Relaxed structures: I4/m Ti5Se4(110) on P21/c ZrO2(11-1)

4 cells of Ti5Se4(110) on 2 of ZrO2(11-1), with [001] along [101]; the film is strained by −2.2% and −4.5% in the plane and +2.2% along its normal. The learned potential PET-MAD placed the film on the substrate, for up to three pairs of terminations. DFT then relaxed up to 6 Å on each side of the interface, with the rest of the substrate held and the rest of the film rigid, and the same atoms of each slab alone.

The interface (96 O, 32 Se, 40 Ti and 48 Zr atoms), relaxed in r2SCAN+rVV10:
216
Lattice="6.7735 0 0 -0.2732 13.1328 0 0 0 44.8" pbc="T T F"
O 4.405 2.139 6.656
O 0.881 8.705 6.656
O 1.409 1.271 7.103
O 4.66 7.837 7.103
O 6.147 4.508 7.191
O 2.624 11.074 7.191
Zr 6.158 2.23 7.547
Zr 2.635 8.797 7.547
O 6.006 0.114 7.584
O 2.483 6.681 7.584
O 3.123 4.295 7.804
Zr 4.511 5.889 7.823
O 6.373 10.862 7.804
Zr 0.987 12.456 7.823
Zr 3.013 2.236 8.086
Zr 1.161 5.181 8.101
Zr 6.263 8.803 8.086
Zr 4.411 11.747 8.101
O 3.235 0.074 8.617
O 6.485 6.64 8.617
O 1.008 3.197 8.801
O 4.258 9.763 8.801
O 4.978 2.363 9.153
O 1.455 8.929 9.153
O 4.263 6.176 9.791
O 0.74 12.743 9.791
O 1.466 5.456 10.183
O 4.716 12.023 10.183
O 2.77 2.034 10.377
O 6.02 8.6 10.377
Zr 6.24 6.392 10.722
Zr 2.717 12.959 10.722
O 6.053 4.342 10.871
O 2.53 10.908 10.871
Zr 1.247 3.399 10.959
Zr 4.497 9.965 10.959
Zr 4.729 2.778 11.145
Zr 1.206 9.344 11.145
O 6.696 1.851 11.274
O 3.173 8.418 11.274
Zr 2.964 6.395 11.416
Zr 6.215 12.961 11.416
O 3.222 4.189 11.739
O 6.472 10.755 11.739
O 4.497 0.752 11.921
O 0.974 7.318 11.921
O 4.926 6.53 12.299
O 1.403 13.096 12.299
O 1.028 3.821 12.983
O 4.278 10.387 12.983
O 4.98 3.032 13.361
O 1.457 9.599 13.361
O 2.736 6.17 13.551
O 5.986 12.737 13.551
Zr 2.99 3.955 13.882
Zr 6.24 10.522 13.882
O 2.789 1.919 14.038
O 6.039 8.486 14.038
Zr 4.752 1.017 14.145
Zr 1.229 7.583 14.145
Zr 1.475 0.35 14.303
Zr 4.726 6.917 14.303
O -0.085 6.014 14.411
O 3.165 12.581 14.411
Zr 6.487 3.979 14.567
Zr 2.964 10.545 14.567
O -0.032 1.763 14.898
O 3.218 8.33 14.898
O 4.497 4.901 15.088
O 0.974 11.468 15.088
O 1.676 4.113 15.466
O 4.926 10.679 15.466
O 4.551 1.404 16.15
O 1.028 7.971 16.15
O 1.73 0.616 16.528
O 4.98 7.182 16.528
O 6.259 3.754 16.718
O 2.736 10.32 16.718
Zr 6.514 1.538 17.049
Zr 2.99 8.105 17.049
O 2.789 6.069 17.204
O 6.039 12.636 17.204
Zr 4.752 5.167 17.312
Zr 1.229 11.733 17.312
Zr 1.475 4.5 17.47
Zr 4.726 11.067 17.47
O 3.438 3.598 17.578
O -0.085 10.164 17.578
Zr 3.237 1.562 17.733
Zr 6.487 8.128 17.733
O -0.032 5.913 18.065
O 3.218 12.479 18.065
O 1.247 2.485 18.255
O 4.497 9.051 18.255
O 5.2 1.696 18.632
O 1.676 8.263 18.632
O 4.551 5.554 19.317
O 1.028 12.12 19.317
O 1.72 4.78 19.702
O 4.954 11.353 19.697
O 3.016 1.327 19.885
O 6.257 7.893 19.882
Zr 6.502 5.688 20.218
Zr 2.973 12.266 20.224
O 6.319 3.671 20.423
O 2.769 10.236 20.383
Zr 1.513 2.745 20.47
Zr 4.736 9.318 20.455
Zr 5.01 2.082 20.639
Zr 1.457 8.677 20.629
O 0.177 1.175 20.698
O 3.409 7.752 20.71
Zr 3.248 5.712 20.903
Zr 6.483 12.276 20.903
O 3.522 3.504 21.195
O -0.073 10.066 21.194
O 1.253 6.633 21.447
O 4.76 0.065 21.473
O 5.182 5.963 21.819
O 1.669 12.478 21.831
O 1.393 2.996 22.469
O 4.521 9.637 22.464
O 5.221 2.309 22.828
O 1.582 8.885 22.812
O 3.03 5.394 23.036
O 6.225 11.991 23.005
Zr 3.311 3.207 23.375
Zr 6.399 9.784 23.389
Zr 1.494 6.853 23.53
Zr 5.058 0.274 23.619
O 0.192 5.285 23.691
O 3.143 1.186 23.833
Zr 4.959 6.178 23.835
Zr 1.423 12.767 23.849
O 6.324 7.75 23.877
O 3.405 11.853 23.935
Zr 3.171 9.767 24.032
Zr 0.06 3.224 24.059
O 3.364 7.643 24.216
O 0.193 1.067 24.267
O 4.897 4.134 24.636
O 1.1 10.724 24.574
O 1.993 3.486 24.91
O 5.173 10.152 25.042
Ti -0.006 10.717 26.401
Ti 3.843 10.75 26.632
Ti 1.785 4.162 26.66
Ti 5.417 4.193 26.678
Se 0.245 6.149 26.741
Se 1.864 12.614 26.735
Se 5.27 12.816 26.663
Se 3.598 6.033 26.751
Se 1.934 9.117 27.329
Se 3.673 2.501 27.459
Se 0.241 2.456 27.555
Se 5.317 8.982 27.606
Ti 0.433 0.18 28.576
Ti 3.776 0.216 28.591
Ti 5.316 6.728 28.634
Ti 1.96 6.829 28.598
Ti 5.241 11.247 28.928
Ti 0.259 4.679 29.016
Ti 3.654 4.668 29.011
Ti 1.839 11.225 28.976
Ti 2.019 2.579 29.433
Ti 0.273 9.152 29.408
Ti 3.512 9.152 29.416
Ti 5.33 2.574 29.451
Se 2.109 0.29 30.542
Se 5.49 0.285 30.515
Se 0.269 6.874 30.553
Se 3.63 6.87 30.564
Se 0.285 3.211 31.296
Se 3.672 3.225 31.307
Ti 1.958 5.118 31.316
Ti 5.362 5.125 31.32
Se 1.869 9.803 31.3
Se 5.255 9.79 31.259
Ti 0.149 11.688 31.3
Ti 3.55 11.689 31.307
Ti 0.289 4.172 33.691
Ti 3.675 4.172 33.691
Se 1.963 6.076 33.692
Se 5.35 6.076 33.692
Ti 1.846 10.738 33.691
Ti 5.232 10.738 33.691
Se 0.133 12.643 33.692
Se 3.52 12.643 33.692
Se 2.003 2.417 34.449
Se 5.39 2.417 34.449
Se 0.174 8.984 34.449
Se 3.56 8.984 34.449
Ti 2.09 0.147 35.561
Ti 5.476 0.147 35.561
Ti 0.26 6.713 35.561
Ti 3.646 6.713 35.561
Ti 1.977 4.598 35.959
Ti 5.364 4.598 35.959
Ti 0.147 11.164 35.959
Ti 3.534 11.164 35.959
Ti 0.314 2.458 36.409
Ti 3.701 2.458 36.409
Ti 1.871 9.024 36.409
Ti 5.258 9.024 36.409
Se 0.402 0.214 37.526
Se 3.789 0.214 37.526
Se 1.959 6.781 37.526
Se 5.346 6.781 37.526
Ti 0.282 4.992 38.017
Ti 3.669 4.992 38.017
Ti 1.839 11.558 38.017
Ti 5.226 11.558 38.017
Se 1.992 3.141 38.257
Se 5.379 3.141 38.257
Se 0.163 9.708 38.257
Se 3.549 9.708 38.257

The strained slab of I4/m Ti5Se4(110) alone (32 Se and 40 Ti atoms), relaxed in r2SCAN+rVV10:
72
Lattice="6.7735 0 0 -0.2732 13.1328 0 0 0 25.6" pbc="T T F"
Se 0.305 6.179 7.022
Se 3.692 6.178 7.022
Se 1.862 12.745 7.022
Se 5.248 12.745 7.022
Ti 2.014 4.322 7.218
Ti 5.402 4.322 7.217
Ti 0.185 10.888 7.217
Ti 3.571 10.888 7.217
Se 0.338 2.545 7.742
Se 3.725 2.545 7.742
Se 1.895 9.111 7.742
Se 5.282 9.111 7.742
Ti 0.428 0.309 8.884
Ti 3.815 0.309 8.884
Ti 1.985 6.875 8.883
Ti 5.372 6.875 8.884
Ti 0.32 4.73 9.314
Ti 3.706 4.73 9.315
Ti 1.876 11.296 9.314
Ti 5.263 11.296 9.314
Ti 2.039 2.611 9.705
Ti 5.426 2.611 9.705
Ti 0.209 9.177 9.705
Ti 3.596 9.177 9.705
Se 2.126 0.355 10.835
Se 5.513 0.355 10.835
Se 0.296 6.922 10.835
Se 3.683 6.922 10.835
Se 0.333 3.272 11.581
Se 3.72 3.272 11.581
Ti 2.011 5.171 11.586
Ti 5.398 5.171 11.586
Se 1.89 9.838 11.581
Se 5.277 9.838 11.581
Ti 0.181 11.738 11.586
Ti 3.568 11.738 11.586
Ti 0.321 4.23 13.974
Ti 3.708 4.23 13.974
Se 1.995 6.135 13.975
Se 5.382 6.135 13.975
Ti 1.878 10.797 13.974
Ti 5.264 10.797 13.974
Se 0.165 12.702 13.975
Se 3.552 12.702 13.975
Se 2.036 2.476 14.732
Se 5.423 2.476 14.732
Se 0.206 9.043 14.732
Se 3.593 9.043 14.732
Ti 2.122 0.205 15.845
Ti 5.508 0.205 15.845
Ti 0.292 6.772 15.845
Ti 3.679 6.772 15.845
Ti 2.01 4.656 16.242
Ti 5.396 4.656 16.242
Ti 0.18 11.223 16.242
Ti 3.566 11.223 16.242
Ti 0.346 2.517 16.692
Ti 3.733 2.517 16.692
Ti 1.903 9.083 16.692
Ti 5.29 9.083 16.692
Se 0.434 0.273 17.809
Se 3.821 0.273 17.809
Se 1.991 6.84 17.809
Se 5.378 6.84 17.809
Ti 0.314 5.051 18.3
Ti 3.701 5.051 18.3
Ti 1.871 11.617 18.3
Ti 5.258 11.617 18.3
Se 2.025 3.2 18.541
Se 5.411 3.2 18.541
Se 0.195 9.767 18.541
Se 3.582 9.767 18.541
